Relaxed structures from a DFT study of Sc on Co's site in Co (Fm-3m)

They can include metastable forms and reference structures, such as a clean host or a free molecule. Learned potentials proposed many of the starting structures, and made any amorphous part.

A periodic cell (Co107Sc, net moment 181.3 μB), relaxed in RPBE:
108
Lattice="0 -10.6665 0 -10.6665 0 0 0 0 -10.6665" pbc="T T T"
Co -5.337 -8.889 -10.664
Co -0.004 -3.556 -10.664
Co -5.337 -10.658 -8.894
Co -7.157 -8.889 -8.894
Co -3.517 -8.889 -8.894
Sc -0.004 -8.888 -8.894
Co -5.337 -7.12 -8.894
Co -8.812 -7.03 -8.894
Co -1.863 -7.03 -8.894
Co -0.004 -5.376 -8.895
Co -7.098 -5.317 -8.894
Co -3.576 -5.317 -8.894
Co -8.901 -3.556 -8.894
Co -5.337 -3.555 -8.895
Co -1.773 -3.556 -8.894
Co -7.099 -1.794 -8.894
Co -3.576 -1.794 -8.894
Co -0.004 -1.736 -8.894
Co -8.812 -0.081 -8.894
Co -1.863 -0.081 -8.894
Co -5.337 -8.889 -7.125
Co -7.106 -7.101 -7.106
Co -3.569 -7.101 -7.106
Co -8.882 -5.324 -7.106
Co -5.337 -5.326 -7.112
Co -1.792 -5.324 -7.106
Co -7.108 -3.556 -7.112
Co -3.567 -3.556 -7.112
Co -0.004 -3.556 -7.125
Co -8.882 -1.787 -7.107
Co -5.337 -1.785 -7.112
Co -1.792 -1.787 -7.107
Co -7.106 -0.01 -7.106
Co -3.568 -0.011 -7.106
Co -8.812 -8.889 -7.036
Co -1.863 -8.889 -7.036
Co -0.004 -7.03 -7.036
Co -0.004 -0.081 -7.036
Co -0.004 -8.889 -5.381
Co -7.098 -8.889 -5.323
Co -3.576 -8.889 -5.322
Co -8.882 -7.101 -5.33
Co -5.337 -7.107 -5.332
Co -1.792 -7.101 -5.33
Co -7.11 -5.328 -5.334
Co -3.565 -5.328 -5.334
Co -0.004 -5.317 -5.322
Co -8.888 -3.556 -5.332
Co -5.337 -3.556 -5.337
Co -1.786 -3.556 -5.332
Co -7.11 -1.783 -5.334
Co -3.565 -1.783 -5.334
Co -0.004 -1.794 -5.323
Co -8.882 -0.011 -5.33
Co -5.337 -0.005 -5.332
Co -1.792 -0.01 -5.33
Co -0.004 -10.658 -3.561
Co -8.901 -8.889 -3.561
Co -5.337 -8.889 -3.561
Co -1.773 -8.889 -3.561
Co -7.108 -7.107 -3.561
Co -3.566 -7.107 -3.561
Co -0.004 -7.12 -3.561
Co -8.888 -5.326 -3.561
Co -5.337 -5.332 -3.561
Co -1.786 -5.326 -3.561
Co -7.113 -3.556 -3.561
Co -3.561 -3.556 -3.561
Co -0.004 -3.555 -3.561
Co -8.888 -1.785 -3.561
Co -5.337 -1.78 -3.561
Co -1.786 -1.785 -3.561
Co -7.108 -0.005 -3.561
Co -3.567 -0.005 -3.561
Co -7.098 -8.889 -1.8
Co -3.576 -8.889 -1.8
Co -8.882 -7.101 -1.793
Co -5.337 -7.107 -1.79
Co -1.792 -7.101 -1.793
Co -7.109 -5.328 -1.789
Co -3.565 -5.328 -1.789
Co -0.004 -5.317 -1.8
Co -8.888 -3.556 -1.791
Co -5.337 -3.556 -1.785
Co -1.786 -3.556 -1.791
Co -7.11 -1.783 -1.789
Co -3.565 -1.783 -1.789
Co -0.004 -1.794 -1.8
Co -8.882 -0.011 -1.793
Co -5.337 -0.005 -1.791
Co -1.792 -0.011 -1.793
Co -0.004 -8.889 -1.741
Co -8.812 -8.889 -0.087
Co -1.863 -8.889 -0.087
Co -0.004 -7.03 -0.087
Co -0.004 -0.081 -0.087
Co -7.106 -7.101 -0.016
Co -3.569 -7.101 -0.016
Co -8.882 -5.324 -0.016
Co -5.337 -5.326 -0.01
Co -1.792 -5.324 -0.016
Co -7.108 -3.556 -0.01
Co -3.567 -3.556 -0.01
Co -8.882 -1.787 -0.016
Co -5.337 -1.785 -0.01
Co -1.792 -1.787 -0.016
Co -7.106 -0.011 -0.016
Co -3.569 -0.011 -0.016

A periodic cell (Co107Sc, net moment 179.4 μB), relaxed in RPBE:
108
Lattice="0 -10.6665 0 -10.6665 0 0 0 0 -10.6665" pbc="T T T"
Co -5.333 -8.889 -10.658
Co 0 -3.555 -10.658
Co -5.333 -10.658 -8.889
Co -7.155 -8.889 -8.889
Co -3.511 -8.889 -8.889
Sc 0 -8.889 -8.889
Co -5.333 -7.12 -8.889
Co -8.808 -7.03 -8.889
Co -1.859 -7.03 -8.889
Co 0 -5.378 -8.889
Co -7.094 -5.316 -8.889
Co -3.573 -5.316 -8.889
Co -8.898 -3.555 -8.889
Co -5.333 -3.555 -8.889
Co -1.769 -3.555 -8.889
Co -7.094 -1.795 -8.889
Co -3.573 -1.795 -8.889
Co 0 -1.733 -8.889
Co -8.808 -0.081 -8.889
Co -1.859 -0.081 -8.889
Co -5.333 -8.889 -7.12
Co -7.102 -7.1 -7.1
Co -3.565 -7.1 -7.1
Co -8.878 -5.324 -7.1
Co -5.333 -5.326 -7.107
Co -1.789 -5.324 -7.1
Co -7.104 -3.555 -7.107
Co -3.563 -3.555 -7.107
Co 0 -3.555 -7.12
Co -8.878 -1.787 -7.1
Co -5.333 -1.785 -7.107
Co -1.789 -1.787 -7.1
Co -7.102 -0.011 -7.1
Co -3.565 -0.011 -7.1
Co -8.808 -8.889 -7.03
Co -1.859 -8.889 -7.03
Co 0 -7.03 -7.03
Co 0 -0.081 -7.03
Co 0 -8.889 -5.378
Co -7.094 -8.889 -5.316
Co -3.573 -8.889 -5.316
Co -8.878 -7.1 -5.324
Co -5.333 -7.107 -5.326
Co -1.789 -7.1 -5.324
Co -7.105 -5.327 -5.327
Co -3.561 -5.327 -5.327
Co 0 -5.316 -5.316
Co -8.884 -3.555 -5.326
Co -5.333 -3.555 -5.332
Co -1.782 -3.555 -5.326
Co -7.105 -1.784 -5.327
Co -3.561 -1.784 -5.327
Co 0 -1.795 -5.316
Co -8.878 -0.011 -5.324
Co -5.333 -0.004 -5.326
Co -1.789 -0.011 -5.324
Co 0 -10.658 -3.555
Co -8.898 -8.889 -3.555
Co -5.333 -8.889 -3.555
Co -1.769 -8.889 -3.555
Co -7.104 -7.107 -3.555
Co -3.563 -7.107 -3.555
Co 0 -7.12 -3.555
Co -8.884 -5.326 -3.555
Co -5.333 -5.332 -3.555
Co -1.782 -5.326 -3.555
Co -7.109 -3.555 -3.555
Co -3.557 -3.555 -3.555
Co 0 -3.555 -3.555
Co -8.884 -1.785 -3.555
Co -5.333 -1.779 -3.555
Co -1.782 -1.785 -3.555
Co -7.104 -0.004 -3.555
Co -3.563 -0.004 -3.555
Co -7.094 -8.889 -1.795
Co -3.573 -8.889 -1.795
Co -8.878 -7.1 -1.787
Co -5.333 -7.107 -1.785
Co -1.789 -7.1 -1.787
Co -7.105 -5.327 -1.784
Co -3.561 -5.327 -1.784
Co 0 -5.316 -1.795
Co -8.884 -3.555 -1.785
Co -5.333 -3.555 -1.779
Co -1.782 -3.555 -1.785
Co -7.105 -1.784 -1.784
Co -3.561 -1.784 -1.784
Co 0 -1.795 -1.795
Co -8.878 -0.011 -1.787
Co -5.333 -0.004 -1.785
Co -1.789 -0.011 -1.787
Co 0 -8.889 -1.733
Co -8.808 -8.889 -0.081
Co -1.859 -8.889 -0.081
Co 0 -7.03 -0.081
Co 0 -0.081 -0.081
Co -7.102 -7.1 -0.011
Co -3.565 -7.1 -0.011
Co -8.878 -5.324 -0.011
Co -5.333 -5.326 -0.004
Co -1.789 -5.324 -0.011
Co -7.104 -3.555 -0.004
Co -3.563 -3.555 -0.004
Co -8.878 -1.787 -0.011
Co -5.333 -1.785 -0.004
Co -1.789 -1.787 -0.011
Co -7.102 -0.011 -0.011
Co -3.565 -0.011 -0.011

A periodic cell (Co107Sc, net moment 170 μB), relaxed in PBEsol:
108
Lattice="0 -10.3999 0 -10.3999 0 0 0 0 -10.3999" pbc="T T T"
Co -5.2 -8.667 -10.393
Co 0 -3.467 -10.393
Co -5.2 -10.393 -8.667
Co -6.972 -8.667 -8.667
Co -3.428 -8.667 -8.667
Sc 0 -8.667 -8.667
Co -8.592 -6.859 -8.667
Co -5.2 -6.94 -8.667
Co -1.808 -6.859 -8.667
Co -6.918 -5.185 -8.667
Co -3.481 -5.185 -8.667
Co 0 -5.238 -8.667
Co -8.674 -3.467 -8.667
Co -5.2 -3.467 -8.667
Co -1.726 -3.467 -8.667
Co -6.918 -1.748 -8.667
Co -3.481 -1.748 -8.667
Co 0 -1.695 -8.667
Co -8.592 -0.074 -8.667
Co -1.808 -0.074 -8.667
Co -8.592 -8.667 -6.859
Co -5.2 -8.667 -6.94
Co -1.808 -8.667 -6.859
Co -6.924 -6.924 -6.924
Co -3.476 -6.924 -6.924
Co 0 -6.859 -6.859
Co -8.657 -5.191 -6.924
Co -5.2 -5.194 -6.93
Co -1.743 -5.191 -6.924
Co -6.927 -3.467 -6.93
Co -3.473 -3.467 -6.93
Co 0 -3.467 -6.94
Co -8.657 -1.742 -6.924
Co -5.2 -1.74 -6.93
Co -1.743 -1.742 -6.924
Co 0 -0.074 -6.859
Co -6.924 -0.009 -6.924
Co -3.476 -0.009 -6.924
Co -6.918 -8.667 -5.185
Co -3.481 -8.667 -5.185
Co 0 -8.667 -5.238
Co -8.657 -6.924 -5.191
Co -5.2 -6.93 -5.194
Co -1.743 -6.924 -5.191
Co -6.928 -5.195 -5.195
Co -3.472 -5.195 -5.195
Co 0 -5.185 -5.185
Co -8.663 -3.467 -5.194
Co -5.2 -3.467 -5.199
Co -1.737 -3.467 -5.194
Co -6.928 -1.738 -5.195
Co -3.472 -1.738 -5.195
Co 0 -1.748 -5.185
Co -8.657 -0.009 -5.191
Co -5.2 -0.004 -5.194
Co -1.743 -0.009 -5.191
Co 0 -10.393 -3.467
Co -8.674 -8.667 -3.467
Co -5.2 -8.667 -3.467
Co -1.726 -8.667 -3.467
Co -6.927 -6.93 -3.467
Co -3.473 -6.93 -3.467
Co 0 -6.94 -3.467
Co -8.663 -5.194 -3.467
Co -5.2 -5.199 -3.467
Co -1.737 -5.194 -3.467
Co -6.932 -3.467 -3.467
Co -3.468 -3.467 -3.467
Co 0 -3.467 -3.467
Co -8.663 -1.74 -3.467
Co -5.2 -1.734 -3.467
Co -1.737 -1.74 -3.467
Co -6.927 -0.004 -3.467
Co -3.473 -0.004 -3.467
Co -6.918 -8.667 -1.748
Co -3.481 -8.667 -1.748
Co 0 -8.667 -1.695
Co -8.657 -6.924 -1.742
Co -5.2 -6.93 -1.74
Co -1.743 -6.924 -1.742
Co -6.928 -5.195 -1.738
Co -3.472 -5.195 -1.738
Co 0 -5.185 -1.748
Co -8.663 -3.467 -1.74
Co -5.2 -3.467 -1.734
Co -1.737 -3.467 -1.74
Co -6.928 -1.738 -1.738
Co -3.472 -1.738 -1.738
Co 0 -1.748 -1.748
Co -8.657 -0.009 -1.742
Co -5.2 -0.004 -1.74
Co -1.743 -0.009 -1.742
Co -8.592 -8.667 -0.074
Co -1.808 -8.667 -0.074
Co 0 -6.859 -0.074
Co 0 -0.074 -0.074
Co -6.924 -6.924 -0.009
Co -3.476 -6.924 -0.009
Co -8.657 -5.191 -0.009
Co -5.2 -5.194 -0.004
Co -1.743 -5.191 -0.009
Co -6.927 -3.467 -0.004
Co -3.473 -3.467 -0.004
Co -8.657 -1.742 -0.009
Co -5.2 -1.74 -0.004
Co -1.743 -1.742 -0.009
Co -6.924 -0.009 -0.009
Co -3.476 -0.009 -0.009
